Relaxed point defects in CaAl2Sb2O7 (R-3c)

Each is one defect in a periodic cell, named by the atoms that it adds and removes. Nearby atoms may have rearranged, and its site needn't be the most stable one. Unless it was free, the lattice is the bulk crystal's, which may come from another functional.

Sb in place of one Ca atom (Al16Ca7O56Sb17, charge +3), loosely relaxed in r2SCAN:
96
Lattice="-10.6065 0 0 -5.3033 -9.1855 0 -5.3033 -3.0618 14.7774" pbc="T T T"
Ca -10.613 -9.175 0.007
Sb -5.304 -9.175 0.004
Ca -7.962 -4.582 0.006
Ca -2.662 -4.582 0.007
O -14.209 -9.126 1.208
O -6.201 -7.725 1.206
O -11.419 -1.488 1.209
O -11.259 -4.543 1.336
O -8.655 -9.211 1.36
O -11.645 -7.467 1.358
O -14.266 -6.256 1.372
O -8.917 -6.33 1.357
O -5.969 -4.614 1.375
O -8.902 -2.878 1.384
O -3.614 -2.853 1.424
O -6.325 -1.684 1.393
Al -7.939 -7.695 1.89
Al -13.316 -7.64 1.894
Al -10.582 -3.01 1.887
Al -5.312 -3.05 1.956
Sb -10.61 -6.108 2.383
Sb -5.31 -6.143 2.404
Sb -7.984 -1.5 2.414
Sb -2.617 -1.492 2.421
O -13.368 -7.796 3.602
O -7.793 -7.68 3.6
O -10.719 -2.903 3.594
O -5.371 -3.074 3.672
Sb -10.628 -9.201 4.922
Sb -13.3 -4.607 4.912
Sb -7.982 -4.601 4.914
Sb -15.936 -9.193 4.958
Al -10.658 -3.042 5.346
Al -13.293 -7.694 5.356
Al -7.943 -7.661 5.352
Al -5.339 -3.072 5.416
O -8.935 -9.021 5.896
O -11.617 -7.821 5.91
O -13.979 -6.158 5.904
O -8.681 -6.15 5.9
O -11.606 -4.433 5.891
O -8.985 -3.227 5.893
O -3.661 -3.248 5.947
O -14.257 -9.039 5.971
O -6.301 -7.823 5.982
O -6.329 -4.432 5.961
O -11.334 -1.537 5.974
O -6.012 -1.531 5.963
Ca -10.629 -6.13 7.394
Ca -5.328 -6.13 7.398
Ca -7.981 -1.542 7.394
Ca -2.673 -1.54 7.394
O -15.249 -10.732 8.827
O -9.922 -10.724 8.813
O -17.601 -9.014 8.838
O -14.935 -7.832 8.832
O -14.956 -4.439 8.815
O -6.997 -3.224 8.817
O -12.277 -9.041 8.884
O -9.655 -7.83 8.886
O -12.58 -6.118 8.886
O -7.279 -6.104 8.896
O -9.637 -4.443 8.888
O -12.319 -3.248 8.891
Al -15.925 -9.193 9.375
Al -10.604 -9.219 9.433
Al -13.312 -4.606 9.439
Al -7.961 -4.565 9.442
Sb -5.322 -3.066 9.835
Sb -13.275 -7.669 9.87
Sb -7.967 -7.659 9.876
Sb -10.629 -3.062 9.871
O -15.908 -9.199 11.119
O -10.551 -9.343 11.186
O -13.452 -4.589 11.193
O -7.876 -4.448 11.194
Sb -18.604 -10.724 12.378
Sb -13.235 -10.728 12.379
Sb -15.921 -6.079 12.376
Sb -10.615 -6.112 12.41
Al -15.916 -9.179 12.836
Al -10.646 -9.221 12.894
Al -7.91 -4.592 12.903
Al -13.285 -4.537 12.9
O -14.894 -10.535 13.406
O -17.606 -9.378 13.394
O -12.32 -9.353 13.419
O -9.956 -7.69 13.431
O -15.243 -7.613 13.389
O -6.954 -5.972 13.426
O -12.302 -5.896 13.444
O -9.577 -4.767 13.45
O -12.562 -3.018 13.413
O -9.803 -10.736 13.58
O -15.02 -4.51 13.584
O -7.011 -3.105 13.58

Sb in place of one Ca atom (Al16Ca7O56Sb17, charge +1), relaxed in r2SCAN:
96
Lattice="-10.6065 0 0 -5.3033 -9.1855 0 -5.3033 -3.0618 14.7774" pbc="T T T"
Ca -10.577 -9.172 -0.001
Ca -7.946 -4.605 0.02
Ca -2.654 -4.567 0.01
Sb -10.575 -0.018 0.003
O -14.008 -9.176 1.316
O -8.6 -9.175 1.391
O -11.608 -7.486 1.395
O -6.267 -7.476 1.429
O -14.252 -6.272 1.393
O -8.948 -6.297 1.418
O -11.287 -4.586 1.401
O -5.972 -4.571 1.401
O -8.923 -2.887 1.419
O -3.626 -2.847 1.408
O -11.537 -1.67 1.372
O -6.301 -1.675 1.393
Al -13.283 -7.643 1.931
Al -7.953 -7.64 1.992
Al -10.591 -3.068 1.976
Al -5.302 -3.029 1.962
Sb -10.626 -6.128 2.446
Sb -7.958 -1.511 2.437
Sb -2.629 -1.505 2.446
Sb -5.289 -6.081 2.464
O -13.323 -7.725 3.65
O -7.974 -7.657 3.711
O -10.642 -3.035 3.694
O -5.324 -3.028 3.685
Sb -10.625 -9.199 4.943
Sb -13.283 -4.594 4.94
Sb -15.955 -9.194 4.957
Sb -7.996 -4.603 4.95
Al -13.293 -7.676 5.384
Al -7.985 -7.657 5.444
Al -10.636 -3.062 5.428
Al -5.334 -3.065 5.417
O -13.969 -6.141 5.948
O -14.277 -9.023 5.974
O -8.971 -9.018 5.996
O -11.625 -7.834 5.951
O -6.316 -7.834 6.002
O -8.677 -6.125 5.995
O -11.62 -4.426 5.98
O -6.313 -4.434 5.96
O -8.965 -3.234 5.982
O -3.665 -3.249 5.982
O -11.325 -1.538 6.001
O -6.021 -1.536 5.981
Ca -13.287 -10.71 7.393
Ca -10.652 -6.143 7.394
Ca -5.315 -6.133 7.385
Ca -2.681 -1.545 7.405
O -15.246 -10.725 8.828
O -9.946 -10.73 8.802
O -17.608 -9.028 8.82
O -12.288 -9.019 8.822
O -14.945 -7.839 8.81
O -9.648 -7.831 8.828
O -12.6 -6.124 8.83
O -7.287 -6.135 8.789
O -14.956 -4.429 8.805
O -9.655 -4.429 8.786
O -12.308 -3.24 8.843
O -7 -3.241 8.783
Al -7.981 -4.604 9.334
Al -15.937 -9.192 9.376
Al -10.619 -9.201 9.382
Al -13.297 -4.599 9.394
Sb -13.282 -7.665 9.847
Sb -7.97 -7.652 9.842
Sb -10.621 -3.081 9.846
Sb -5.34 -3.072 9.83
O -15.938 -9.157 11.11
O -10.595 -9.243 11.115
O -13.347 -4.603 11.129
O -7.981 -4.602 11.068
Sb -18.54 -10.706 12.338
Sb -13.268 -10.701 12.326
Sb -10.624 -6.143 12.35
Sb -15.9 -6.094 12.353
Al -15.913 -9.162 12.833
Al -10.61 -9.205 12.835
Al -13.247 -4.572 12.847
Al -7.969 -4.601 12.786
O -9.634 -10.598 13.418
O -14.918 -10.523 13.382
O -17.585 -9.354 13.398
O -12.275 -9.383 13.396
O -9.928 -7.672 13.389
O -15.229 -7.619 13.393
O -12.287 -5.944 13.402
O -6.962 -5.933 13.374
O -9.626 -4.782 13.376
O -7.246 -3.072 13.359
O -12.547 -3.042 13.377
O -14.939 -4.681 13.465
